Relaxed structures: P63/mmc Zr(10-11) on I-42m Zr3GeO8(101)

3 cells of Zr(10-11) on 2 of Zr3GeO8(101), with [11-2-3] along [11-1]; the film is strained by +4.5% and −2.3% in the plane and −1.4% along its normal. The learned potential PET-MAD placed the film on the substrate, for up to three pairs of terminations. DFT then relaxed up to 6 Å on each side of the interface, with the rest of the substrate held and the rest of the film rigid, and the same atoms of each slab alone.

The interface (8 Ge, 64 O and 54 Zr atoms), relaxed in r2SCAN+rVV10:
126
Lattice="-2.5044 5.7962 0 -7.5133 -5.7962 0 0 0 43.2" pbc="T T F"
O -6.452 -3.133 6.981
O -3.948 2.664 6.981
Ge -5.454 -2.103 7.918
Ge -2.949 3.693 7.918
O -5.932 -0.425 8.103
O -0.923 -0.425 8.103
O -8.427 0.328 8.186
O -3.419 0.328 8.186
Zr -7.422 -4.327 8.521
O -8.853 -2.368 8.54
O -3.844 -2.368 8.54
Zr -4.917 1.469 8.521
O -6.398 -2.605 9.49
O -3.894 3.191 9.49
Zr -7.533 -0.625 9.649
Zr -2.524 -0.625 9.649
O -6.496 1.213 9.946
O -1.487 1.213 9.946
O -8.97 0.801 10.622
O -3.962 0.801 10.622
Zr -4.951 -3.103 10.919
Zr -2.447 2.693 10.919
O -8.459 -1.792 11.264
O -3.451 -1.792 11.264
O -6.064 -0.944 11.464
O -3.559 4.852 11.464
Ge -7.527 -5.424 11.983
Ge -5.022 0.372 11.983
O -6.078 1.693 12.547
O -1.069 1.692 12.547
O -5.994 -3.256 12.64
O -3.49 2.541 12.64
Zr -7.513 -1.971 13.118
Zr -5.009 3.825 13.118
O -8.949 0.002 13.357
O -3.94 0.002 13.357
O -6.528 -0.457 14.076
O -1.519 -0.457 14.076
Zr -7.513 1.468 14.247
Zr -2.504 1.468 14.247
O -4.023 -2.404 14.417
O -1.519 3.392 14.417
O -6.444 -2.863 15.136
O -3.94 2.933 15.136
Zr -5.009 -0.889 15.376
Zr -2.504 4.907 15.376
O -8.499 0.395 15.854
O -3.49 0.395 15.854
O -6.078 1.243 15.946
O -1.069 1.243 15.946
Ge -7.513 -3.246 16.505
Ge -5.009 2.55 16.505
O -8.582 -1.94 17.064
O -3.573 -1.94 17.064
O -5.994 -1.091 17.157
O -3.49 4.705 17.157
Zr -7.513 0.193 17.635
Zr -2.504 0.193 17.635
O -6.444 -3.629 17.874
O -3.94 2.167 17.874
O -6.528 1.707 18.593
O -1.519 1.707 18.593
Zr -5.009 -2.164 18.764
Zr -2.504 3.632 18.764
O -9.032 -0.24 18.935
O -4.023 -0.24 18.935
O -6.413 -0.67 19.703
O -1.39 -0.682 19.712
Zr -7.548 -4.545 19.937
Zr -5.022 1.246 19.931
O -6.021 -3.25 20.303
O -3.561 -2.411 20.428
O -3.494 2.539 20.366
O -8.597 -2.385 20.451
Ge -7.52 -1.101 21.023
Ge -2.473 -1.144 21.036
O -3.486 0.207 21.543
O -8.527 0.245 21.565
O -5.87 1.14 21.856
O -0.881 1.22 21.869
Zr -5.013 -3.478 22.039
Zr -2.541 2.393 22.158
O -6.434 -1.606 22.334
O -3.936 4.194 22.387
O -4.042 -2.041 23.105
O -9.075 -1.881 23.163
Zr -4.76 -0.139 23.337
Zr -9.88 0.099 23.49
O -6.095 -3.991 23.655
O -3.734 1.736 23.729
Zr -7.392 -2.342 24.222
Zr -4.902 3.534 24.379
O -0.971 1.728 24.72
O -6.182 -0.678 24.792
O -3.515 4.947 24.907
O -6.298 2.393 25.46
Zr -2.646 0.674 25.625
Zr -7.421 0.671 26.077
Zr -4.977 -1.639 26.406
Zr -2.518 4.462 26.659
Zr -7.682 -3.843 26.852
Zr -4.889 2.251 27.109
Zr -7.546 -1.634 28.739
Zr -2.295 -0.965 28.835
Zr -5.265 0.108 28.929
Zr -2.528 2.25 28.952
Zr -4.752 -3.089 29.15
Zr -7.135 -5.028 29.332
Zr -7.303 0.369 31.251
Zr -4.799 2.301 31.251
Zr -2.295 4.233 31.251
Zr -6.817 -2.834 31.631
Zr -4.313 -0.902 31.631
Zr -1.808 1.03 31.631
Zr -6.928 -5.253 33.676
Zr -4.424 -3.321 33.676
Zr -1.92 -1.389 33.676
Zr -6.455 -0.74 34.089
Zr -3.951 1.193 34.089
Zr -1.446 3.125 34.089
Zr -6.513 -3.215 36.011
Zr -4.008 -1.283 36.011
Zr -1.504 0.649 36.011
Zr -8.577 -0.597 36.323
Zr -6.072 1.335 36.323
Zr -3.568 3.267 36.323

The slab of I-42m Zr3GeO8(101) alone (8 Ge, 64 O and 24 Zr atoms), relaxed in r2SCAN+rVV10:
96
Lattice="-2.5044 5.7962 0 -7.5133 -5.7962 0 0 0 32" pbc="T T F"
O -6.452 -3.133 7.085
O -3.948 2.664 7.085
Ge -5.454 -2.103 8.022
Ge -2.949 3.693 8.022
O -5.932 -0.425 8.207
O -0.923 -0.425 8.207
O -8.427 0.328 8.29
O -3.419 0.328 8.29
Zr -7.422 -4.327 8.625
O -8.853 -2.368 8.645
O -3.844 -2.368 8.645
Zr -4.917 1.469 8.625
O -6.398 -2.605 9.594
O -3.894 3.191 9.594
Zr -7.533 -0.625 9.754
Zr -2.524 -0.625 9.754
O -6.496 1.213 10.05
O -1.487 1.213 10.05
O -8.97 0.801 10.727
O -3.962 0.801 10.727
Zr -4.951 -3.103 11.024
Zr -2.447 2.693 11.024
O -8.459 -1.792 11.369
O -3.451 -1.792 11.369
O -6.064 -0.944 11.568
O -3.559 4.852 11.568
Ge -7.527 -5.424 12.087
Ge -5.022 0.372 12.087
O -5.994 -3.256 12.744
O -6.078 1.693 12.652
O -1.069 1.692 12.652
O -3.49 2.541 12.744
Zr -7.513 -1.971 13.222
Zr -5.009 3.825 13.222
O -8.949 0.002 13.461
O -3.94 0.002 13.461
O -6.528 -0.457 14.18
O -1.519 -0.457 14.18
Zr -7.513 1.468 14.351
Zr -2.504 1.468 14.351
O -4.023 -2.404 14.522
O -1.519 3.392 14.522
O -6.444 -2.863 15.241
O -3.94 2.933 15.241
Zr -5.009 -0.889 15.48
Zr -2.504 4.907 15.48
O -8.499 0.395 15.958
O -3.49 0.395 15.958
O -6.078 1.243 16.05
O -1.069 1.243 16.05
Ge -7.513 -3.246 16.61
Ge -5.009 2.55 16.61
O -8.582 -1.94 17.169
O -3.573 -1.94 17.169
O -5.994 -1.091 17.261
O -3.49 4.705 17.261
Zr -7.513 0.193 17.739
Zr -2.504 0.193 17.739
O -6.444 -3.629 17.979
O -3.94 2.167 17.979
O -6.528 1.707 18.698
O -1.519 1.707 18.698
Zr -5.009 -2.164 18.868
Zr -2.504 3.632 18.868
O -9.032 -0.24 19.039
O -4.023 -0.24 19.039
O -6.479 -0.704 19.713
O -1.47 -0.704 19.713
Zr -7.476 -4.489 20
Zr -4.971 1.308 20
O -5.973 -3.221 20.483
O -3.469 2.576 20.483
O -8.602 -2.365 20.621
O -3.593 -2.365 20.621
Ge -7.614 -0.955 21.036
Ge -2.606 -0.955 21.036
O -8.746 0.268 21.603
O -3.737 0.268 21.603
O -6.171 1.051 21.694
O -1.162 1.051 21.694
Zr -4.96 -3.292 22.331
Zr -2.455 2.504 22.331
O -6.563 -1.484 22.412
O -4.058 4.312 22.412
O -9.131 -1.603 23.349
O -4.122 -1.603 23.349
Zr -5.314 0.208 23.399
Zr -0.306 0.208 23.399
O -6.371 -3.915 23.646
O -3.866 1.881 23.646
O -6.284 1.826 24.132
O -1.275 1.826 24.132
Zr -7.455 -2.281 24.185
Zr -4.951 3.515 24.185
O -6.302 -0.87 24.898
O -1.293 -0.87 24.898

The strained slab of P63/mmc Zr(10-11) alone (30 Zr atoms), relaxed in r2SCAN+rVV10:
30
Lattice="-2.5044 5.7962 0 -7.5133 -5.7962 0 0 0 23.04" pbc="T T F"
Zr -7.834 -3.981 6.623
Zr -5.329 -2.049 6.623
Zr -2.825 -0.117 6.623
Zr -7.347 0.55 6.93
Zr -4.843 2.482 6.93
Zr -2.339 4.414 6.93
Zr -7.41 -1.947 8.88
Zr -4.905 -0.015 8.88
Zr -2.401 1.917 8.88
Zr -6.901 -5.173 9.236
Zr -4.397 -3.241 9.236
Zr -1.893 -1.309 9.236
Zr -7.059 0.181 11.331
Zr -4.555 2.113 11.331
Zr -2.05 4.045 11.331
Zr -6.573 -3.022 11.711
Zr -4.068 -1.09 11.711
Zr -1.564 0.842 11.711
Zr -9.189 0.355 13.756
Zr -6.684 2.287 13.756
Zr -4.18 4.219 13.756
Zr -8.715 -2.86 14.169
Zr -6.211 -0.928 14.169
Zr -3.707 1.004 14.169
Zr -6.269 -3.403 16.091
Zr -3.764 -1.471 16.091
Zr -1.26 0.461 16.091
Zr -8.332 -0.785 16.403
Zr -5.828 1.147 16.403
Zr -3.323 3.079 16.403

The interface (8 Ge, 64 O and 54 Zr atoms), relaxed in r2SCAN+rVV10:
126
Lattice="-2.5044 5.7962 0 -7.5133 -5.7962 0 0 0 43.2" pbc="T T F"
O -6.049 -4.272 7.068
O -3.545 1.524 7.068
O -6.565 -0.954 7.401
O -1.557 -0.954 7.401
Zr -7.223 -2.787 7.732
Zr -4.718 3.009 7.732
O -8.833 -1.387 8.405
O -3.824 -1.387 8.405
Zr -7.557 0.457 8.435
Zr -2.548 0.457 8.435
O -5.943 1.756 8.898
O -0.934 1.756 8.898
O -6.079 -2.951 9.359
O -3.574 2.845 9.359
Ge -4.907 -1.658 9.759
Ge -2.403 4.138 9.759
O -6.035 -0.433 10.315
O -1.026 -0.433 10.315
O -8.491 0.383 10.325
O -3.483 0.383 10.325
Zr -7.524 -4.151 10.837
Zr -5.02 1.646 10.837
O -8.901 -2.191 11.089
O -3.892 -2.191 11.089
O -6.55 -2.633 11.866
O -4.046 3.163 11.866
Zr -7.498 -0.692 11.993
Zr -2.49 -0.692 11.993
O -6.53 1.228 12.145
O -1.521 1.228 12.145
O -8.949 0.769 12.87
O -3.94 0.769 12.87
Zr -5.009 -3.054 13.109
Zr -2.504 2.743 13.109
O -8.499 -1.77 13.587
O -3.49 -1.77 13.587
O -6.078 -0.921 13.679
O -3.573 4.875 13.679
Ge -7.513 -5.411 14.238
Ge -5.009 0.386 14.238
O -6.078 1.693 14.798
O -1.069 1.692 14.798
O -5.994 -3.256 14.89
O -3.49 2.541 14.89
Zr -7.513 -1.971 15.368
Zr -5.009 3.825 15.368
O -8.949 0.002 15.607
O -3.94 0.002 15.607
O -6.528 -0.457 16.326
O -1.519 -0.457 16.326
Zr -7.513 1.468 16.497
Zr -2.504 1.468 16.497
O -4.023 -2.404 16.668
O -1.519 3.392 16.668
O -6.444 -2.863 17.387
O -3.94 2.933 17.387
Zr -5.009 -0.889 17.626
Zr -2.504 4.907 17.626
O -8.499 0.395 18.104
O -3.49 0.395 18.104
O -6.078 1.243 18.196
O -1.069 1.243 18.196
Ge -7.513 -3.246 18.756
Ge -5.009 2.55 18.756
O -8.564 -1.929 19.299
O -3.56 -1.941 19.316
O -3.461 4.743 19.439
O -5.963 -1.057 19.471
Zr -7.521 0.216 19.865
Zr -2.526 0.217 19.884
O -6.435 -3.651 20.1
O -3.912 2.143 20.08
O -6.518 1.675 20.883
O -1.539 1.712 20.869
Zr -2.452 3.667 21.005
Zr -4.95 -2.159 21.056
O -8.882 -0.26 21.278
O -3.913 -0.264 21.266
O -1.244 -0.697 22.007
Zr -7.533 -4.569 22.143
O -6.21 -0.734 22.165
Zr -5.024 1.208 22.201
O -6.029 -3.218 22.577
O -3.587 2.666 22.557
O -8.562 -2.427 22.775
O -3.565 -2.448 22.808
Ge -2.146 -1.479 23.347
Ge -7.186 -1.498 23.442
O -2.866 0.018 24.073
Zr -2.299 2.054 24.134
O -7.88 -4.537 24.166
O -5.377 1.24 24.25
Zr -7.304 1.967 24.194
O -7.908 -0.089 24.295
O -3.682 3.873 24.817
O -6.342 -2.2 24.905
Zr -7.412 -3.787 26.217
Zr -2.159 -0.373 26.19
Zr -7.955 -0.601 26.426
Zr -5.208 1.538 26.413
Zr -4.836 -1.892 26.558
Zr -2.639 3.15 26.837
Zr -0.189 -0.036 28.622
Zr -7.606 1.666 28.584
Zr -5.123 3.655 28.715
Zr -8.053 -2.599 29.032
Zr -3.136 1.006 28.969
Zr -5.592 -0.806 29.09
Zr -7.994 -0.312 31.077
Zr -5.49 1.62 31.077
Zr -2.985 3.553 31.077
Zr -5.976 -2.904 31.457
Zr -3.472 -0.972 31.457
Zr -0.967 0.96 31.457
Zr -8.369 -2.417 33.502
Zr -5.865 -0.485 33.502
Zr -3.36 1.447 33.502
Zr -8.842 0.797 33.915
Zr -6.338 2.729 33.915
Zr -3.833 4.661 33.915
Zr -6.28 -2.523 35.837
Zr -3.776 -0.591 35.837
Zr -1.272 1.341 35.837
Zr -9.226 -1.277 36.149
Zr -6.721 0.655 36.149
Zr -4.217 2.587 36.149

The slab of I-42m Zr3GeO8(101) alone (8 Ge, 64 O and 24 Zr atoms), relaxed in r2SCAN+rVV10:
96
Lattice="-2.5044 5.7962 0 -7.5133 -5.7962 0 0 0 30.72" pbc="T T F"
O -6.049 -4.272 6.533
O -3.545 1.524 6.533
O -6.565 -0.954 6.866
O -1.557 -0.954 6.866
Zr -7.223 -2.787 7.197
Zr -4.718 3.009 7.197
O -8.833 -1.387 7.869
O -3.824 -1.387 7.869
Zr -7.557 0.457 7.899
Zr -2.548 0.457 7.899
O -5.943 1.756 8.363
O -0.934 1.756 8.363
O -6.079 -2.951 8.824
O -3.574 2.845 8.824
Ge -4.907 -1.658 9.223
Ge -2.403 4.138 9.223
O -6.035 -0.433 9.78
O -1.026 -0.433 9.78
O -8.491 0.383 9.79
O -3.483 0.383 9.79
Zr -7.524 -4.151 10.302
Zr -5.02 1.646 10.302
O -8.901 -2.191 10.554
O -3.892 -2.191 10.554
O -6.55 -2.633 11.33
O -4.046 3.163 11.33
Zr -7.498 -0.692 11.458
Zr -2.49 -0.692 11.458
O -6.53 1.228 11.609
O -1.521 1.228 11.609
O -8.949 0.769 12.334
O -3.94 0.769 12.334
Zr -5.009 -3.054 12.574
Zr -2.504 2.743 12.574
O -8.499 -1.77 13.051
O -3.49 -1.77 13.051
O -6.078 -0.921 13.144
O -3.573 4.875 13.144
Ge -7.513 -5.411 13.703
Ge -5.009 0.386 13.703
O -6.078 1.693 14.262
O -1.069 1.692 14.262
O -5.994 -3.256 14.355
O -3.49 2.541 14.355
Zr -7.513 -1.971 14.832
Zr -5.009 3.825 14.832
O -8.949 0.002 15.072
O -3.94 0.002 15.072
O -6.528 -0.457 15.791
O -1.519 -0.457 15.791
Zr -7.513 1.468 15.962
Zr -2.504 1.468 15.962
O -4.023 -2.404 16.132
O -1.519 3.392 16.132
O -6.444 -2.863 16.851
O -3.94 2.933 16.851
Zr -5.009 -0.889 17.091
Zr -2.504 4.907 17.091
O -8.499 0.395 17.569
O -3.49 0.395 17.569
O -6.078 1.243 17.661
O -1.069 1.243 17.661
Ge -7.513 -3.246 18.22
Ge -5.009 2.55 18.22
O -8.585 -1.959 18.794
O -3.576 -1.959 18.794
O -6.001 -1.032 18.924
O -3.497 4.764 18.924
O -6.285 -3.629 19.428
Zr -7.555 0.255 19.37
Zr -2.546 0.255 19.37
O -3.78 2.167 19.428
O -6.455 1.703 20.432
O -1.446 1.703 20.432
Zr -5.024 -2.178 20.462
Zr -2.519 3.619 20.462
O -9.026 -0.284 20.676
O -4.017 -0.284 20.675
O -6.45 -0.773 21.573
O -1.441 -0.774 21.573
Zr -7.637 -4.789 21.836
Zr -5.132 1.007 21.836
O -6.148 -3.362 21.899
O -3.644 2.434 21.899
O -8.896 -2.211 22.458
O -3.887 -2.212 22.458
Ge -7.523 -1.153 22.975
Ge -2.515 -1.153 22.975
O -8.434 0.313 23.414
O -3.425 0.314 23.415
Zr -5.205 -3.502 23.598
O -5.98 1.275 23.597
O -0.972 1.275 23.598
Zr -2.701 2.295 23.598
O -6.53 -1.972 24.17
O -4.026 3.824 24.17

The interface (8 Ge, 64 O and 54 Zr atoms), relaxed in r2SCAN+rVV10:
126
Lattice="-2.5044 5.7962 0 -7.5133 -5.7962 0 0 0 43.2" pbc="T T F"
O -9.013 -0.869 7.014
O -4.004 -0.869 7.014
Zr -7.682 0.657 7.601
Zr -2.673 0.657 7.601
O -5.968 1.69 7.572
O -0.959 1.69 7.572
O -5.909 -3.159 7.785
O -3.405 2.637 7.785
Ge -4.996 -1.688 8.218
Ge -2.491 4.108 8.218
O -6.359 -0.617 8.732
O -1.35 -0.617 8.732
O -8.642 0.505 9.289
O -3.633 0.505 9.289
Zr -7.626 -3.873 9.352
Zr -5.121 1.923 9.352
O -8.938 -2.076 9.623
O -3.929 -2.076 9.623
O -6.524 -2.57 10.512
O -4.02 3.226 10.512
Zr -7.524 -0.675 10.734
Zr -2.515 -0.675 10.734
O -6.457 1.243 10.756
O -1.448 1.243 10.756
O -8.793 0.784 11.743
O -3.784 0.784 11.743
Zr -5.043 -3.097 11.821
Zr -2.538 2.7 11.821
O -8.499 -1.77 12.298
O -3.49 -1.77 12.298
O -6.078 -0.921 12.39
O -3.573 4.875 12.39
Ge -7.513 -5.411 12.949
Ge -5.009 0.386 12.949
O -6.078 1.693 13.509
O -1.069 1.692 13.509
O -5.994 -3.256 13.601
O -3.49 2.541 13.601
Zr -7.513 -1.971 14.079
Zr -5.009 3.825 14.079
O -8.949 0.002 14.318
O -3.94 0.002 14.318
O -6.528 -0.457 15.037
O -1.519 -0.457 15.037
Zr -7.513 1.468 15.208
Zr -2.504 1.468 15.208
O -4.023 -2.404 15.379
O -1.519 3.392 15.379
O -6.444 -2.863 16.098
O -3.94 2.933 16.098
Zr -5.009 -0.889 16.337
Zr -2.504 4.907 16.337
O -8.499 0.395 16.815
O -3.49 0.395 16.815
O -6.078 1.243 16.907
O -1.069 1.243 16.907
Ge -7.513 -3.246 17.467
Ge -5.009 2.55 17.467
O -8.582 -1.94 18.026
O -3.573 -1.94 18.026
O -5.994 -1.091 18.118
O -3.49 4.705 18.118
Zr -7.513 0.193 18.596
Zr -2.504 0.193 18.596
O -6.444 -3.629 18.835
O -3.94 2.167 18.835
O -6.523 1.716 19.548
O -1.508 1.709 19.55
Zr -5.014 -2.172 19.746
Zr -2.494 3.626 19.725
O -9.029 -0.24 19.882
O -4.012 -0.244 19.91
O -6.436 -0.715 20.612
O -1.416 -0.686 20.598
Zr -5.008 1.287 20.821
Zr -7.501 -4.515 20.859
O -3.491 2.524 21.315
O -5.974 -3.286 21.352
O -8.614 -2.393 21.449
O -3.614 -2.363 21.479
Ge -2.462 -1.123 21.944
Ge -7.495 -1.139 21.967
O -8.538 0.183 22.505
O -3.43 0.229 22.582
O -5.934 1.113 22.636
O -0.932 1.18 22.709
Zr -5.036 -3.572 23.244
Zr -2.563 2.372 23.184
O -3.865 4.216 23.227
O -6.439 -1.605 23.307
Zr -4.99 -0.262 23.966
Zr -2.579 5.685 24.1
O -9.149 -1.969 24.396
O -4.234 -2.171 24.468
O -6.207 -4.402 24.807
O -3.601 1.788 24.888
Zr -7.568 -0.084 26.142
Zr -2.641 3.307 26.244
Zr -4.971 1.212 26.51
Zr -7.162 -3.636 26.555
Zr -4.376 -1.886 26.587
Zr -1.975 0.133 26.7
Zr -9.556 -0.434 28.557
Zr -7.237 1.61 28.632
Zr -4.55 3.436 28.705
Zr -6.587 -1.507 28.883
Zr -1.547 2.185 29.012
Zr -4.023 0.234 29.117
Zr -6.674 -4.067 31.069
Zr -4.17 -2.135 31.069
Zr -1.665 -0.203 31.069
Zr -8.692 -1.474 31.449
Zr -6.188 0.458 31.449
Zr -3.683 2.39 31.449
Zr -6.299 -1.961 33.494
Zr -3.795 -0.029 33.494
Zr -1.29 1.903 33.494
Zr -8.33 0.62 33.907
Zr -5.826 2.553 33.907
Zr -3.321 4.485 33.907
Zr -8.388 -1.855 35.829
Zr -5.883 0.077 35.829
Zr -3.379 2.009 35.829
Zr -5.443 -3.101 36.141
Zr -2.938 -1.169 36.141
Zr -0.434 0.763 36.141

The slab of I-42m Zr3GeO8(101) alone (8 Ge, 64 O and 24 Zr atoms), relaxed in r2SCAN+rVV10:
96
Lattice="-2.5044 5.7962 0 -7.5133 -5.7962 0 0 0 30.72" pbc="T T F"
O -9.013 -0.869 6.549
O -4.004 -0.869 6.549
Zr -7.682 0.657 7.137
Zr -2.673 0.657 7.137
O -5.968 1.69 7.107
O -0.959 1.69 7.107
O -5.909 -3.159 7.321
O -3.405 2.637 7.321
Ge -4.996 -1.688 7.753
Ge -2.491 4.108 7.753
O -6.359 -0.617 8.267
O -1.35 -0.617 8.267
O -8.642 0.505 8.824
O -3.633 0.505 8.824
Zr -7.626 -3.873 8.887
Zr -5.121 1.923 8.887
O -8.938 -2.076 9.158
O -3.929 -2.076 9.158
O -6.524 -2.57 10.047
O -4.02 3.226 10.047
Zr -7.524 -0.675 10.269
Zr -2.515 -0.675 10.269
O -6.457 1.243 10.291
O -1.448 1.243 10.291
O -8.793 0.784 11.278
O -3.784 0.784 11.278
Zr -5.043 -3.097 11.356
Zr -2.538 2.7 11.356
O -8.499 -1.77 11.833
O -3.49 -1.77 11.833
O -6.078 -0.921 11.925
O -3.573 4.875 11.925
Ge -7.513 -5.411 12.485
Ge -5.009 0.386 12.485
O -6.078 1.693 13.044
O -1.069 1.692 13.044
O -5.994 -3.256 13.136
O -3.49 2.541 13.136
Zr -7.513 -1.971 13.614
Zr -5.009 3.825 13.614
O -8.949 0.002 13.853
O -3.94 0.002 13.853
O -6.528 -0.457 14.572
O -1.519 -0.457 14.572
Zr -7.513 1.468 14.743
Zr -2.504 1.468 14.743
O -4.023 -2.404 14.914
O -1.519 3.392 14.914
O -6.444 -2.863 15.633
O -3.94 2.933 15.633
Zr -5.009 -0.889 15.872
Zr -2.504 4.907 15.872
O -8.499 0.395 16.35
O -3.49 0.395 16.35
O -6.078 1.243 16.442
O -1.069 1.243 16.442
Ge -7.513 -3.246 17.002
Ge -5.009 2.55 17.002
O -8.582 -1.94 17.561
O -3.573 -1.94 17.561
O -5.994 -1.091 17.653
O -3.49 4.705 17.653
Zr -7.513 0.193 18.131
Zr -2.504 0.193 18.131
O -6.444 -3.629 18.371
O -3.94 2.167 18.371
O -6.526 1.703 19.094
O -1.517 1.703 19.094
Zr -4.994 -2.168 19.252
Zr -2.489 3.628 19.252
O -9.052 -0.227 19.375
O -4.043 -0.227 19.375
O -6.397 -0.674 20.153
O -1.389 -0.674 20.153
Zr -7.524 -4.51 20.409
Zr -5.019 1.286 20.409
O -5.989 -3.241 20.915
O -8.539 -2.431 20.931
O -3.53 -2.431 20.931
O -3.485 2.555 20.915
Ge -7.411 -1.202 21.488
Ge -2.402 -1.202 21.488
O -8.594 0.083 21.875
O -3.586 0.084 21.875
O -5.946 1.172 22.341
O -0.938 1.172 22.341
Zr -5.045 -3.306 22.801
O -6.332 -1.479 22.84
Zr -2.54 2.49 22.801
O -3.827 4.318 22.84
Zr -9.722 -0.065 23.517
Zr -4.713 -0.065 23.517
O -9.066 -1.899 23.829
O -4.057 -1.899 23.829
O -6.037 -4.377 24.158
O -3.533 1.419 24.158
